Relaxed structures: Fd-3m Fe3O4(111) on P63/mmc Cd(0001)

1 cell of Fe3O4(111) on 4 of Cd(0001), with [1-10] along [11-20]; the film is strained by +1.2% and +1.2% in the plane and −1.3% along its normal. The learned potential PET-MAD placed the film on the substrate, for up to three pairs of terminations. DFT then relaxed up to 6 Å on each side of the interface, with the rest of the substrate held and the rest of the film rigid, and the same atoms of each slab alone.

The interface (20 Cd, 18 Fe and 24 O atoms), relaxed in r2SCAN+rVV10:
62
Lattice="5.9618 0 0 -2.9809 5.1631 0 0 0 40.32" pbc="T T F"
Cd 1.486 0.86 6.915
Cd 4.467 0.86 6.915
Cd -0.005 3.441 6.915
Cd 2.976 3.441 6.915
Cd -0.003 1.722 9.727
Cd 2.978 1.722 9.727
Cd -1.493 4.304 9.727
Cd 1.487 4.304 9.727
Cd 1.49 0.861 12.45
Cd 4.471 0.861 12.45
Cd 0 3.442 12.45
Cd 2.981 3.442 12.45
Cd 1.492 4.301 15.103
Cd 0.02 1.709 15.16
Cd 2.961 1.706 15.176
Cd -1.488 4.328 15.176
Cd 4.471 0.898 17.735
Cd -0.031 3.42 17.729
Cd 3.021 3.423 17.728
Cd 1.488 0.864 18.704
Fe 1.496 4.293 19.782
Fe 4.473 2.574 20.532
O 4.472 0.756 20.944
O 0.084 3.485 20.943
O 2.9 3.483 20.947
O 1.492 0.855 21.031
Fe 0.019 0.003 22.096
Fe 2.962 0.004 22.094
Fe 1.491 2.554 22.096
O 1.49 4.295 23.201
O 0.059 1.679 23.272
O 2.921 1.679 23.273
O -1.491 4.364 23.274
Fe 4.471 2.574 23.836
Fe 1.491 0.853 24.518
Fe 1.49 4.295 25.084
O 0.056 0.025 25.678
O 2.924 0.025 25.678
O 1.49 2.509 25.678
O 4.471 2.574 25.723
Fe 0 1.714 26.842
Fe 2.98 1.714 26.842
Fe -1.491 4.295 26.842
O 1.49 0.853 27.961
O 4.471 0.918 28.006
O -0.057 3.402 28.006
O 3.037 3.402 28.006
Fe 1.49 4.295 28.622
Fe 4.471 2.574 29.215
Fe 1.49 0.853 29.808
O -0.057 1.746 30.423
O 3.037 1.746 30.423
O -1.491 4.23 30.423
O 1.49 4.295 30.468
Fe 4.471 0.853 31.587
Fe 0 3.435 31.587
Fe 2.981 3.435 31.587
O 4.471 2.574 32.706
O 1.49 2.639 32.751
O 0.056 5.123 32.751
O 2.924 5.123 32.751
Fe 1.49 0.853 33.367

The strained slab of Fd-3m Fe3O4(111) alone (18 Fe and 24 O atoms), relaxed in r2SCAN+rVV10:
42
Lattice="5.9618 0 0 -2.9809 5.1631 0 0 0 26.88" pbc="T T F"
Fe 1.481 4.298 6.876
Fe 4.464 2.576 7.392
O 4.47 0.79 7.737
O 0.052 3.464 7.737
O 2.916 3.47 7.73
O 1.49 0.852 8.011
Fe 0.03 0.012 8.983
Fe 2.946 0.011 8.986
Fe 1.487 2.535 8.983
O 1.487 4.295 10.056
O 0.046 1.685 10.182
O 2.927 1.687 10.183
O -1.496 4.352 10.183
Fe 4.467 2.574 10.737
Fe 1.487 0.853 11.371
Fe 1.487 4.295 11.953
O 0.052 0.025 12.573
O 2.921 0.025 12.573
O 1.486 2.509 12.573
O 4.467 2.574 12.617
Fe -0.004 1.714 13.737
Fe 2.977 1.714 13.737
Fe -1.494 4.295 13.737
O 1.486 0.853 14.856
O 4.467 0.918 14.9
O -0.06 3.402 14.9
O 3.033 3.402 14.9
Fe 1.486 4.295 15.516
Fe 4.467 2.574 16.109
Fe 1.486 0.853 16.702
O -0.06 1.746 17.318
O 3.033 1.746 17.318
O -1.494 4.23 17.318
O 1.486 4.295 17.363
Fe 4.467 0.853 18.482
Fe -0.004 3.435 18.482
Fe 2.977 3.435 18.482
O 1.486 2.639 19.646
O 4.467 2.574 19.601
O 0.052 5.123 19.646
O 2.921 5.123 19.646
Fe 1.486 0.853 20.261

The interface (20 Cd, 18 Fe and 24 O atoms), relaxed in r2SCAN+rVV10:
62
Lattice="5.9618 0 0 -2.9809 5.1631 0 0 0 40.32" pbc="T T F"
Cd 1.486 0.86 6.74
Cd 4.467 0.86 6.74
Cd -0.005 3.441 6.74
Cd 2.976 3.441 6.74
Cd -0.003 1.722 9.553
Cd 2.978 1.722 9.553
Cd -1.493 4.304 9.553
Cd 1.487 4.304 9.553
Cd 1.49 0.861 12.275
Cd 4.471 0.861 12.275
Cd 0 3.442 12.275
Cd 2.981 3.442 12.275
Cd -1.48 4.297 14.986
Cd -0.002 1.706 15.052
Cd 2.999 1.71 15.052
Cd 1.5 4.314 15.059
Cd 0.032 3.423 17.71
Cd 2.962 3.423 17.735
Cd 1.496 0.892 17.762
Cd 4.478 0.855 18.149
Fe -1.463 4.266 20.078
O 1.516 0.895 20.424
O 0.087 3.373 20.421
O 2.949 3.376 20.436
O 4.487 0.828 20.459
Fe 0.042 1.697 21.45
Fe 2.997 1.695 21.451
Fe 1.517 4.255 21.45
O 1.521 2.548 22.619
O 3.079 0.004 22.682
O 5.92 0.011 22.687
O 4.506 2.466 22.687
Fe -1.464 4.269 23.245
Fe 4.5 0.826 23.927
Fe 1.52 2.547 24.492
O -0.027 1.654 25.09
O 3.067 1.654 25.09
O -1.461 4.268 25.135
O 1.52 4.333 25.09
Fe -1.461 2.547 26.254
Fe -2.951 5.129 26.254
Fe 0.03 5.129 26.254
O 1.52 0.761 27.418
O 4.501 0.826 27.373
O -0.027 3.44 27.418
O 3.067 3.44 27.418
Fe 1.52 2.547 28.034
Fe -1.461 4.268 28.627
Fe 4.501 0.826 29.22
O -1.461 2.612 29.835
O -2.895 5.096 29.835
O -0.027 5.096 29.835
O 1.52 2.547 29.88
Fe 1.52 0.826 30.999
Fe 0.03 3.408 30.999
Fe 3.01 3.408 30.999
O -1.461 4.268 32.118
O 0.086 1.719 32.163
O 2.954 1.719 32.163
O 1.52 4.203 32.163
Fe 4.501 0.826 32.779
Fe 1.52 2.547 33.372

The strained slab of Fd-3m Fe3O4(111) alone (18 Fe and 24 O atoms), relaxed in r2SCAN+rVV10:
42
Lattice="5.9618 0 0 -2.9809 5.1631 0 0 0 26.88" pbc="T T F"
Fe -1.461 4.263 7.025
O 1.521 0.881 7.328
O 0.082 3.372 7.328
O 2.959 3.372 7.328
O 4.5 0.821 7.422
Fe 0.045 1.69 8.264
Fe 2.995 1.69 8.264
Fe 1.52 4.245 8.264
O 1.52 2.542 9.496
O 3.091 0.007 9.601
O 5.911 0.007 9.601
O 4.501 2.45 9.601
Fe -1.461 4.263 10.099
Fe 4.502 0.82 10.752
Fe 1.52 2.542 11.345
O -0.027 1.649 11.979
O 3.067 1.649 11.979
O -1.461 4.263 12.024
O 1.52 4.328 11.979
Fe -1.461 2.542 13.143
Fe -2.951 5.123 13.143
Fe 0.03 5.123 13.143
O 1.52 0.756 14.307
O 4.501 0.821 14.262
O -0.027 3.435 14.307
O 3.067 3.435 14.307
Fe 1.52 2.542 14.923
Fe -1.461 4.263 15.516
Fe 4.501 0.821 16.109
O -1.461 2.607 16.725
O -2.895 5.091 16.725
O -0.027 5.091 16.725
O 1.52 2.542 16.77
Fe 1.52 0.821 17.889
Fe 0.03 3.402 17.889
Fe 3.01 3.402 17.889
O -1.461 4.263 19.008
O 0.086 1.714 19.053
O 2.954 1.714 19.053
O 1.52 4.198 19.053
Fe 4.501 0.821 19.668
Fe 1.52 2.542 20.261
